Relaxed structures: Cmcm MgTi2O5(001) on R-3 MgTiO3(10-14)

4 cells of MgTi2O5(001) on 2 of MgTiO3(10-14), with [100] along [20-2-1]; the film is strained by +4.0% and −0.5% in the plane and −1.0% along its normal. The learned potential PET-MAD placed the film on the substrate, for up to three pairs of terminations. DFT then relaxed up to 6 Å on each side of the interface, with the rest of the substrate held and the rest of the film rigid, and the same atoms of each slab alone.

The interface (44 Mg, 164 O and 60 Ti atoms), relaxed in r2SCAN+rVV10:
268
Lattice="0 7.4233 0 -10.0892 0 0 0 0 51.2" pbc="T T F"
O -8.579 0.132 6.518
O -3.534 0.132 6.518
O -5.856 1.174 7.167
O -0.811 1.174 7.167
O -9.465 4.9 7.192
O -4.421 4.9 7.192
Ti -9.931 6.671 7.494
Ti -4.887 6.671 7.494
Mg -10.001 2.909 7.636
Mg -4.956 2.909 7.636
Ti -7.486 0.723 7.815
Ti -2.441 0.723 7.815
Mg -7.674 4.56 8.08
Mg -2.629 4.56 8.08
O -6.701 6.304 8.132
O -1.656 6.304 8.132
O -8.159 2.525 8.191
O -3.114 2.525 8.191
O -9.086 7.198 9.016
O -4.042 7.198 9.016
O -6.032 3.638 9.16
O -0.987 3.638 9.16
O -6.852 0.958 9.892
O -1.808 0.958 9.892
O -8.406 4.57 9.962
O -3.361 4.57 9.962
Ti -7.547 2.631 10.202
Ti -2.502 2.631 10.202
Mg -7.547 6.423 10.208
Mg -2.502 6.423 10.208
Mg -10.078 0.454 10.653
Mg -5.033 0.454 10.653
Ti -5.044 4.191 10.656
Ti 0.001 4.191 10.656
O -9.237 2.289 10.919
O -4.193 2.289 10.919
O -5.742 5.884 10.98
O -0.697 5.884 10.98
O -6.574 3.225 11.691
O -1.529 3.225 11.691
O -8.551 7.025 11.873
O -3.506 7.025 11.873
O -5.886 0.549 12.621
O -0.842 0.549 12.621
O -9.393 4.377 12.608
O -4.348 4.377 12.608
Mg -5.045 2.377 12.923
Mg 0 2.377 12.923
Ti -5.045 6.082 12.932
Ti 0 6.082 12.932
Ti -7.567 0.181 13.353
Ti -2.522 0.181 13.353
Mg -7.567 3.886 13.362
Mg -2.522 3.886 13.362
O -8.264 1.886 13.677
O -3.219 1.886 13.677
O -6.725 5.715 13.664
O -1.681 5.715 13.664
O -9.105 6.661 14.412
O -4.061 6.661 14.412
O -6.029 3.03 14.581
O -0.984 3.03 14.581
O -6.87 0.382 15.316
O -1.826 0.382 15.316
O -8.409 3.977 15.329
O -3.364 3.977 15.329
Ti -7.567 2.087 15.64
Ti -2.522 2.087 15.64
Mg -7.567 5.805 15.632
Mg -2.522 5.805 15.632
Ti -5.045 3.61 16.061
Ti 0 3.61 16.061
Mg -5.045 7.314 16.07
Mg 0 7.314 16.07
O -9.247 1.719 16.372
O -4.203 1.719 16.372
O -5.741 5.314 16.385
O -0.697 5.314 16.385
O -6.583 2.666 17.12
O -1.538 2.666 17.12
O -8.551 6.458 17.289
O -3.506 6.458 17.289
O -9.393 3.81 18.024
O -4.348 3.81 18.024
O -5.886 7.405 18.037
O -0.842 7.405 18.037
Mg -5.045 1.81 18.34
Mg 0 1.81 18.34
Ti -5.045 5.515 18.348
Ti 0 5.515 18.348
Mg -7.567 3.319 18.778
Mg -2.522 3.319 18.778
Ti -7.567 7.038 18.769
Ti -2.522 7.038 18.769
O -8.264 1.319 19.093
O -3.219 1.319 19.093
O -6.725 5.147 19.081
O -1.681 5.147 19.081
O -9.102 6.079 19.821
O -4.055 6.092 19.811
O -6.041 2.461 20.023
O -0.987 2.452 20.023
O -6.88 7.23 20.73
O -1.815 7.247 20.725
O -8.413 3.393 20.791
O -3.369 3.423 20.758
Ti -7.558 1.504 21.068
Ti -2.509 1.512 21.064
Mg -7.58 5.229 21.074
Mg -2.537 5.263 21.074
Mg -5.057 6.726 21.443
Ti -0.006 3.033 21.501
Ti -5.03 3.066 21.477
Mg -0.001 6.698 21.477
O -4.221 1.146 21.719
O -9.25 1.113 21.75
O -0.707 4.716 21.776
O -5.729 4.76 21.766
O -6.591 2.015 22.589
O -1.577 2.096 22.574
O -8.59 5.83 22.734
O -3.526 6.047 22.68
O -4.395 3.232 23.433
O -9.493 3.112 23.545
O -5.983 6.797 23.539
O -0.879 6.87 23.467
Mg -10.023 1.137 23.618
Mg -4.978 1.164 23.587
Ti -0.081 4.936 23.78
Ti -5.118 4.967 23.763
Mg -7.616 2.531 24.248
Mg -2.582 2.953 24.224
Ti -2.601 6.618 24.211
Ti -7.643 6.246 24.302
O -6.752 4.382 24.395
O -1.77 4.76 24.407
O -3.277 0.978 24.547
O -8.373 0.545 24.578
O -4.075 5.594 25.079
O -9.153 5.262 25.201
O -7.243 2.232 26.311
O -2.076 7.014 26.349
O -2.302 3.238 26.385
O -7.089 6.057 26.366
Mg -3.024 1.366 26.523
Mg -8.016 4.182 26.487
Mg -8.062 0.412 26.552
Mg -2.952 5.14 26.573
O -9.615 0.05 27.646
O -4.606 1.749 27.605
O -9.62 3.644 27.604
O -4.543 5.505 27.716
Ti -6.339 2.046 28.079
Ti -1.291 3.456 28.067
Ti -6.305 5.768 28.113
Ti -1.269 7.189 28.099
O -6.888 3.933 28.194
O -1.807 5.309 28.237
O -6.908 0.222 28.282
O -1.868 1.595 28.258
O -8.203 1.947 29.394
O -3.166 3.586 29.39
O -8.214 5.641 29.37
O -3.162 7.292 29.403
Ti -8.777 0.022 29.485
Ti -3.738 1.798 29.474
Ti -8.801 3.729 29.454
Ti -3.757 5.507 29.505
O -5.488 2.03 29.891
O -0.45 3.538 29.895
O -5.501 5.721 29.947
O -0.432 7.246 29.921
Mg -7.006 1.888 31.237
Mg -1.961 3.633 31.24
Mg -1.964 7.344 31.243
O -7.919 0.028 31.264
O -2.883 1.775 31.257
O -7.936 3.742 31.259
O -2.863 5.483 31.281
Mg -7.024 5.583 31.256
O -5.501 1.776 32.601
O -0.456 3.632 32.601
O -5.501 5.488 32.601
O -0.456 7.344 32.601
O -8.201 1.826 33.127
Ti -3.735 1.832 33.075
Ti -8.78 3.688 33.075
O -3.156 3.681 33.127
O -8.201 5.537 33.127
Ti -3.735 5.544 33.075
Ti -8.78 7.4 33.075
O -3.156 7.393 33.127
O -1.887 1.816 34.335
O -6.932 3.672 34.335
O -1.887 5.528 34.335
O -6.932 7.384 34.335
Ti -6.354 1.805 34.39
Ti -1.31 3.661 34.39
Ti -6.354 5.516 34.39
Ti -1.31 7.372 34.39
O -9.632 0.004 34.858
O -4.587 1.86 34.858
O -9.632 3.716 34.858
O -4.587 5.572 34.858
O -7.227 1.823 36.197
Mg -3.073 1.83 36.197
Mg -8.117 3.686 36.197
O -2.183 3.679 36.197
O -7.227 5.535 36.197
Mg -3.073 5.541 36.197
Mg -8.117 7.397 36.197
O -2.183 7.39 36.197
O -9.632 0.008 37.535
O -4.588 1.864 37.535
O -9.632 3.72 37.535
O -4.588 5.575 37.535
Ti -6.354 1.806 38.003
Ti -1.31 3.661 38.003
Ti -6.354 5.517 38.003
Ti -1.31 7.373 38.003
O -1.886 1.816 38.058
O -6.931 3.672 38.058
O -1.886 5.528 38.058
O -6.931 7.384 38.058
O -8.201 1.826 39.266
Ti -3.736 1.834 39.32
Ti -8.78 3.69 39.32
O -3.156 3.682 39.266
O -8.201 5.537 39.266
Ti -3.736 5.546 39.32
Ti -8.78 7.401 39.32
O -3.156 7.393 39.266
O -5.5 1.777 39.792
O -0.456 3.633 39.792
O -5.5 5.489 39.792
O -0.456 7.345 39.792
Mg -7.047 1.828 41.079
O -2.883 1.829 41.147
O -7.928 3.685 41.147
Mg -2.003 3.684 41.079
Mg -7.047 5.539 41.079
O -2.883 5.541 41.147
O -7.928 7.396 41.147
Mg -2.003 7.395 41.079
O -5.473 1.84 42.422
O -0.428 3.696 42.422
O -5.473 5.552 42.422
O -0.428 7.407 42.422
O -8.161 1.832 43.012
O -3.117 3.687 43.012
O -8.161 5.543 43.012
O -3.117 7.399 43.012
Ti -3.634 1.832 43.093
Ti -8.678 3.688 43.093
Ti -3.634 5.543 43.093
Ti -8.678 7.399 43.093
Ti -6.287 1.836 44.033
Ti -1.242 3.692 44.033
Ti -6.287 5.548 44.033
Ti -1.242 7.404 44.033
O -1.84 1.833 44.224
O -6.885 3.689 44.224
O -1.84 5.544 44.224
O -6.885 7.4 44.224
O -4.622 1.828 44.7
O -9.666 3.684 44.7
O -4.622 5.54 44.7
O -9.666 7.396 44.7

The strained slab of Cmcm MgTi2O5(001) alone (16 Mg, 80 O and 32 Ti atoms), relaxed in r2SCAN+rVV10:
128
Lattice="0 7.4233 0 -10.0892 0 0 0 0 32" pbc="T T F"
O -7.312 1.818 6.865
O -2.268 3.674 6.865
O -7.312 5.53 6.865
O -2.268 7.386 6.865
Mg -2.927 1.818 7.003
Mg -7.972 3.674 7.003
Mg -2.927 5.53 7.003
Mg -7.972 7.386 7.003
O -4.578 1.816 8.034
O -9.623 3.672 8.034
O -4.578 5.527 8.034
O -9.623 7.383 8.034
Ti -6.347 1.818 8.52
Ti -1.303 3.673 8.521
Ti -6.348 5.529 8.52
Ti -1.303 7.385 8.52
O -1.832 1.818 8.699
O -6.877 3.674 8.699
O -1.832 5.53 8.699
O -6.876 7.386 8.699
O -8.215 1.817 9.838
O -3.17 3.673 9.838
O -8.214 5.529 9.838
O -3.17 7.385 9.838
Ti -3.736 1.819 9.92
Ti -8.781 3.675 9.92
Ti -3.736 5.531 9.92
Ti -8.781 7.387 9.92
O -5.478 1.824 10.352
O -0.433 3.679 10.352
O -5.478 5.535 10.352
O -0.433 7.391 10.352
Mg -7.007 1.814 11.681
O -2.873 1.816 11.702
O -7.917 3.671 11.702
Mg -1.962 3.67 11.681
Mg -7.007 5.526 11.681
O -2.873 5.527 11.702
O -7.917 7.383 11.702
Mg -1.962 7.381 11.681
O -5.498 1.764 13.04
O -0.453 3.62 13.04
O -5.498 5.476 13.04
O -0.453 7.332 13.04
Ti -3.732 1.82 13.514
Ti -8.777 3.676 13.514
Ti -3.732 5.532 13.514
Ti -8.777 7.388 13.514
O -8.198 1.814 13.566
O -3.153 3.669 13.566
O -8.198 5.525 13.566
O -3.153 7.381 13.566
Ti -6.351 1.793 14.829
O -1.884 1.804 14.775
Ti -1.307 3.649 14.829
O -6.929 3.66 14.775
Ti -6.351 5.504 14.829
O -1.884 5.516 14.775
O -6.929 7.372 14.775
Ti -1.307 7.36 14.829
O -4.584 1.848 15.298
O -9.629 3.704 15.298
O -4.584 5.56 15.298
O -9.629 7.416 15.298
O -7.224 1.811 16.636
Mg -3.07 1.818 16.636
Mg -8.114 3.674 16.636
O -2.18 3.667 16.636
O -7.224 5.523 16.636
Mg -3.07 5.529 16.636
Mg -8.114 7.385 16.636
O -2.18 7.378 16.636
O -4.585 1.852 17.974
O -9.629 3.708 17.974
O -4.585 5.563 17.974
O -9.629 7.419 17.974
Ti -6.351 1.793 18.442
Ti -1.307 3.649 18.442
Ti -6.351 5.505 18.442
Ti -1.307 7.361 18.442
O -1.883 1.804 18.498
O -6.928 3.66 18.498
O -1.883 5.516 18.498
O -6.928 7.372 18.498
O -8.198 1.814 19.705
O -3.153 3.67 19.705
O -8.198 5.525 19.705
O -3.153 7.381 19.705
Ti -3.733 1.822 19.759
Ti -8.777 3.678 19.759
Ti -3.733 5.534 19.759
Ti -8.777 7.389 19.759
O -5.497 1.765 20.232
O -0.453 3.621 20.232
O -5.497 5.477 20.232
O -0.453 7.333 20.232
Mg -7.044 1.816 21.518
Mg -2 3.672 21.518
Mg -7.044 5.527 21.518
Mg -2 7.383 21.518
O -2.88 1.817 21.587
O -7.925 3.673 21.587
O -2.88 5.529 21.587
O -7.925 7.385 21.587
O -5.47 1.828 22.862
O -0.425 3.684 22.862
O -5.47 5.54 22.862
O -0.425 7.396 22.862
O -8.158 1.82 23.451
Ti -3.631 1.82 23.532
Ti -8.675 3.676 23.532
O -3.114 3.675 23.451
O -8.158 5.531 23.451
Ti -3.631 5.531 23.532
Ti -8.675 7.387 23.532
O -3.114 7.387 23.451
Ti -6.284 1.824 24.472
Ti -1.239 3.68 24.472
Ti -6.284 5.536 24.472
Ti -1.239 7.392 24.472
O -1.837 1.821 24.663
O -6.881 3.677 24.663
O -1.837 5.532 24.663
O -6.881 7.388 24.663
O -4.619 1.816 25.139
O -9.663 3.672 25.139
O -4.619 5.528 25.139
O -9.663 7.384 25.139

The interface (44 Mg, 164 O and 60 Ti atoms), relaxed in r2SCAN+rVV10:
268
Lattice="0 7.4233 0 -10.0892 0 0 0 0 51.2" pbc="T T F"
O -8.579 0.132 6.591
O -3.534 0.132 6.591
O -5.856 1.174 7.24
O -0.811 1.174 7.24
O -9.465 4.9 7.265
O -4.421 4.9 7.265
Ti -9.931 6.671 7.567
Ti -4.887 6.671 7.567
Mg -10.001 2.909 7.709
Mg -4.956 2.909 7.709
Ti -7.486 0.723 7.888
Ti -2.441 0.723 7.888
Mg -7.674 4.56 8.152
Mg -2.629 4.56 8.152
O -6.701 6.304 8.205
O -1.656 6.304 8.205
O -8.159 2.525 8.263
O -3.114 2.525 8.263
O -9.086 7.198 9.089
O -4.042 7.198 9.089
O -6.032 3.638 9.232
O -0.987 3.638 9.232
O -6.852 0.958 9.965
O -1.808 0.958 9.965
O -8.406 4.57 10.035
O -3.361 4.57 10.035
Ti -7.547 2.631 10.274
Ti -2.502 2.631 10.274
Mg -7.547 6.423 10.281
Mg -2.502 6.423 10.281
Mg -10.078 0.454 10.726
Mg -5.033 0.454 10.726
Ti -5.044 4.191 10.729
Ti 0.001 4.191 10.729
O -9.237 2.289 10.992
O -4.193 2.289 10.992
O -5.742 5.884 11.052
O -0.697 5.884 11.052
O -6.574 3.225 11.764
O -1.529 3.225 11.764
O -8.551 7.025 11.946
O -3.506 7.025 11.946
O -5.886 0.549 12.694
O -0.842 0.549 12.694
O -9.393 4.377 12.681
O -4.348 4.377 12.681
Mg -5.045 2.377 12.996
Mg 0 2.377 12.996
Ti -5.045 6.082 13.005
Ti 0 6.082 13.005
Ti -7.567 0.181 13.426
Ti -2.522 0.181 13.426
Mg -7.567 3.886 13.435
Mg -2.522 3.886 13.435
O -6.725 5.715 13.737
O -1.681 5.715 13.737
O -8.264 1.886 13.75
O -3.219 1.886 13.75
O -9.105 6.661 14.485
O -4.061 6.661 14.485
O -6.029 3.03 14.654
O -0.984 3.03 14.654
O -6.87 0.382 15.389
O -1.826 0.382 15.389
O -8.409 3.977 15.402
O -3.364 3.977 15.402
Ti -7.567 2.087 15.713
Ti -2.522 2.087 15.713
Mg -7.567 5.805 15.704
Mg -2.522 5.805 15.704
Ti -5.045 3.61 16.134
Ti 0 3.61 16.134
Mg -5.045 7.314 16.143
Mg 0 7.314 16.143
O -9.247 1.719 16.445
O -4.203 1.719 16.445
O -5.741 5.314 16.458
O -0.697 5.314 16.458
O -6.583 2.666 17.193
O -1.538 2.666 17.193
O -8.551 6.458 17.362
O -3.506 6.458 17.362
O -9.393 3.81 18.097
O -4.348 3.81 18.097
O -5.886 7.405 18.11
O -0.842 7.405 18.11
Mg -5.045 1.81 18.412
Mg 0 1.81 18.412
Ti -5.045 5.515 18.421
Ti 0 5.515 18.421
Ti -7.567 7.038 18.842
Ti -2.522 7.038 18.842
Mg -7.567 3.319 18.851
Mg -2.522 3.319 18.851
O -8.264 1.319 19.166
O -3.219 1.319 19.166
O -6.725 5.147 19.153
O -1.681 5.147 19.153
O -9.104 6.102 19.884
O -4.048 6.075 19.897
O -6.048 2.417 20.084
O -0.983 2.468 20.086
O -8.408 3.431 20.828
O -3.36 3.397 20.828
O -6.886 7.238 20.802
O -1.824 7.243 20.812
Ti -7.562 1.519 21.153
Ti -2.505 1.517 21.156
Mg -2.524 5.248 21.179
Mg -7.59 5.268 21.169
Ti -5.024 2.997 21.541
Ti -10.072 3.052 21.534
Mg -5.061 6.698 21.516
Mg -10.083 6.814 21.503
O -4.191 1.064 21.797
O -9.298 1.215 21.841
O -5.712 4.704 21.806
O -0.644 4.802 21.831
O -6.619 2.067 22.64
O -1.612 2.136 22.66
O -8.608 6.088 22.764
O -3.528 5.851 22.904
O -4.425 3.03 23.444
O -9.38 3.303 23.521
O -5.942 6.837 23.465
O -1.039 6.934 23.649
Mg -4.954 1.085 23.667
Ti -10.032 5.01 23.712
Mg -0.096 1.305 23.848
Ti -5.152 4.896 23.75
O -6.824 4.712 24.303
Ti -7.622 6.712 24.332
Mg -7.58 2.871 24.371
Mg -2.588 2.913 24.409
O -1.594 4.562 24.374
O -8.323 0.959 24.549
Ti -2.504 6.254 24.472
O -3.817 0.152 25.094
O -9.123 5.729 25.197
O -4.101 4.58 25.272
O -1.1 1.957 25.561
O -6.596 7.283 26.204
O -6.624 3.358 26.363
O -1.694 6.045 26.396
Ti -4.853 0.094 26.792
O -4.187 2.098 26.849
Ti -9.992 1.998 26.894
O -9.407 3.792 26.894
Ti -4.903 3.882 26.876
Ti -9.938 5.758 26.936
O -9.438 0.144 27.051
O -4.465 5.823 27.288
Ti -7.575 0.13 28.036
Ti -7.586 3.787 27.999
O -8.134 5.674 28.029
O -8.188 1.96 28.095
O -3.096 3.934 28.073
Ti -2.548 5.785 28.106
O -3.094 0.221 28.156
Ti -2.77 2.061 28.229
O -0.921 2.059 28.425
O -5.839 0.411 28.513
O -5.837 3.989 28.579
O -0.772 5.604 28.624
O -8.422 0.117 29.902
Mg -4.385 0.141 29.912
Mg -9.341 1.99 29.911
O -3.519 2.069 29.93
O -8.433 3.831 29.916
Mg -4.372 3.978 29.949
Mg -9.322 5.675 29.94
O -3.419 5.76 29.96
O -5.846 0.106 31.263
O -0.801 1.962 31.263
O -5.846 3.818 31.263
O -0.801 5.674 31.263
Ti -7.613 0.165 31.731
Ti -2.568 2.021 31.731
Ti -7.613 3.876 31.731
Ti -2.568 5.732 31.731
O -3.144 0.154 31.787
O -8.189 2.01 31.787
O -3.144 3.865 31.787
O -8.189 5.721 31.787
O -9.459 0.144 32.994
Ti -4.994 0.136 33.048
Ti -10.039 1.992 33.048
O -4.415 2 32.994
Ti -4.994 3.848 33.048
O -9.459 3.856 32.994
Ti -10.039 5.704 33.048
O -4.415 5.712 32.994
O -6.759 0.193 33.521
O -1.714 2.049 33.521
O -6.759 3.905 33.521
O -1.714 5.76 33.521
O -4.124 0.149 34.858
Mg -8.275 0.156 34.857
O -9.169 2.005 34.858
Mg -3.23 2.012 34.857
Mg -8.275 3.868 34.857
O -4.124 3.861 34.858
O -9.169 5.717 34.858
Mg -3.23 5.724 34.857
O -6.76 0.194 36.195
O -1.715 2.05 36.195
O -6.76 3.905 36.195
O -1.715 5.761 36.195
O -9.46 0.145 36.721
Ti -4.994 0.138 36.669
Ti -10.038 1.994 36.669
O -4.415 2.001 36.721
Ti -4.994 3.85 36.669
O -9.46 3.856 36.721
Ti -10.038 5.705 36.669
O -4.415 5.712 36.721
O -3.146 0.154 37.93
O -8.19 2.01 37.93
O -3.146 3.866 37.93
O -8.19 5.721 37.93
Ti -7.613 0.166 37.984
Ti -2.568 2.021 37.984
Ti -7.613 3.877 37.984
Ti -2.568 5.733 37.984
O -5.846 0.11 38.453
O -0.801 1.966 38.453
O -5.846 3.822 38.453
O -0.801 5.677 38.453
O -8.486 0.147 39.791
Mg -4.331 0.141 39.792
Mg -9.376 1.996 39.792
O -3.441 2.003 39.791
O -8.486 3.859 39.791
Mg -4.331 3.852 39.792
Mg -9.376 5.708 39.792
O -3.441 5.715 39.791
O -5.851 0.153 41.13
O -0.806 2.009 41.13
O -5.851 3.864 41.13
O -0.806 5.72 41.13
Ti -7.584 0.15 41.567
O -3.104 0.148 41.648
O -8.149 2.004 41.648
Ti -2.54 2.006 41.567
Ti -7.584 3.862 41.567
O -3.104 3.86 41.648
O -8.149 5.716 41.648
Ti -2.54 5.717 41.567
O -9.502 0.15 42.786
O -4.458 2.006 42.786
O -9.502 3.862 42.786
O -4.458 5.718 42.786
Ti -4.98 0.15 42.972
Ti -10.024 2.006 42.972
Ti -4.98 3.862 42.972
Ti -10.024 5.718 42.972
O -6.75 0.147 43.451
O -1.705 2.003 43.451
O -6.75 3.859 43.451
O -1.705 5.715 43.451
Mg -8.399 0.152 44.48
Mg -3.354 2.008 44.48
Mg -8.399 3.864 44.48
Mg -3.354 5.72 44.48
O -4.009 0.152 44.625
O -9.053 2.007 44.625
O -4.009 3.863 44.625
O -9.053 5.719 44.625

The strained slab of Cmcm MgTi2O5(001) alone (16 Mg, 80 O and 32 Ti atoms), relaxed in r2SCAN+rVV10:
128
Lattice="0 7.4233 0 -10.0892 0 0 0 0 32" pbc="T T F"
O -6.734 0.168 6.871
O -1.689 2.024 6.872
O -6.734 3.88 6.871
O -1.689 5.736 6.871
O -9.523 0.171 7.377
O -4.478 2.027 7.377
O -9.523 3.883 7.377
O -4.478 5.739 7.377
Ti -5.079 0.172 7.543
Ti -0.034 2.028 7.542
Ti -5.079 3.884 7.543
Ti -0.034 5.74 7.543
Ti -7.723 0.17 8.479
Ti -2.678 2.026 8.479
Ti -7.723 3.881 8.479
Ti -2.678 5.737 8.479
O -3.182 0.17 8.565
O -8.226 2.026 8.565
O -3.182 3.881 8.565
O -8.226 5.737 8.565
O -5.888 0.176 9.153
O -0.843 2.032 9.152
O -5.888 3.888 9.153
O -0.843 5.743 9.152
O -8.471 0.167 10.422
O -3.427 2.023 10.422
O -8.471 3.879 10.422
O -3.427 5.735 10.422
Mg -4.301 0.166 10.486
Mg -9.346 2.022 10.486
Mg -4.301 3.878 10.486
Mg -9.346 5.733 10.486
O -5.853 0.116 11.774
O -0.809 1.972 11.774
O -5.853 3.828 11.774
O -0.809 5.683 11.774
Ti -7.62 0.174 12.242
Ti -2.576 2.03 12.242
Ti -7.62 3.886 12.242
Ti -2.576 5.742 12.242
O -3.152 0.163 12.298
O -8.197 2.019 12.298
O -3.152 3.875 12.298
O -8.197 5.731 12.298
O -9.467 0.154 13.505
O -4.422 2.01 13.505
O -9.467 3.866 13.505
O -4.422 5.721 13.505
Ti -5.002 0.146 13.559
Ti -10.046 2.001 13.559
Ti -5.002 3.857 13.559
Ti -10.046 5.713 13.559
O -6.766 0.202 14.032
O -1.722 2.058 14.032
O -6.766 3.914 14.032
O -1.722 5.77 14.032
Mg -8.282 0.166 15.368
O -4.132 0.159 15.369
O -9.176 2.014 15.369
Mg -3.238 2.022 15.368
Mg -8.282 3.877 15.368
O -4.132 3.87 15.369
O -9.176 5.726 15.369
Mg -3.238 5.733 15.368
O -6.767 0.203 16.706
O -1.722 2.059 16.706
O -6.767 3.915 16.706
O -1.722 5.771 16.706
Ti -5.001 0.147 17.18
O -9.467 0.154 17.232
Ti -10.046 2.003 17.18
O -4.422 2.01 17.232
O -9.467 3.866 17.232
Ti -5.001 3.859 17.18
Ti -10.046 5.715 17.18
O -4.422 5.722 17.232
O -3.153 0.163 18.441
O -8.198 2.019 18.441
O -3.153 3.875 18.441
O -8.198 5.731 18.441
Ti -7.62 0.175 18.495
Ti -2.576 2.031 18.495
Ti -7.62 3.887 18.495
Ti -2.576 5.742 18.495
O -5.853 0.12 18.964
O -0.809 1.975 18.964
O -5.853 3.831 18.964
O -0.809 5.687 18.964
Mg -4.339 0.15 20.303
O -8.493 0.157 20.302
Mg -9.383 2.006 20.303
O -3.449 2.012 20.302
O -8.493 3.868 20.302
Mg -4.339 3.862 20.303
Mg -9.383 5.718 20.303
O -3.449 5.724 20.302
O -5.858 0.162 21.642
O -0.814 2.018 21.642
O -5.858 3.874 21.642
O -0.814 5.73 21.642
Ti -7.592 0.159 22.078
Ti -2.547 2.015 22.078
Ti -7.592 3.871 22.078
Ti -2.547 5.727 22.078
O -3.112 0.158 22.159
O -8.156 2.014 22.159
O -3.112 3.87 22.159
O -8.156 5.725 22.159
O -9.51 0.16 23.297
O -4.465 2.016 23.297
O -9.51 3.872 23.297
O -4.465 5.727 23.297
Ti -4.987 0.16 23.483
Ti -10.032 2.015 23.483
Ti -4.987 3.871 23.483
Ti -10.032 5.727 23.483
O -6.757 0.157 23.962
O -1.712 2.013 23.962
O -6.757 3.869 23.962
O -1.712 5.724 23.962
Mg -8.406 0.162 24.991
Mg -3.362 2.018 24.991
Mg -8.406 3.874 24.991
Mg -3.362 5.729 24.991
O -4.016 0.161 25.136
O -9.061 2.017 25.136
O -4.016 3.873 25.136
O -9.061 5.729 25.136
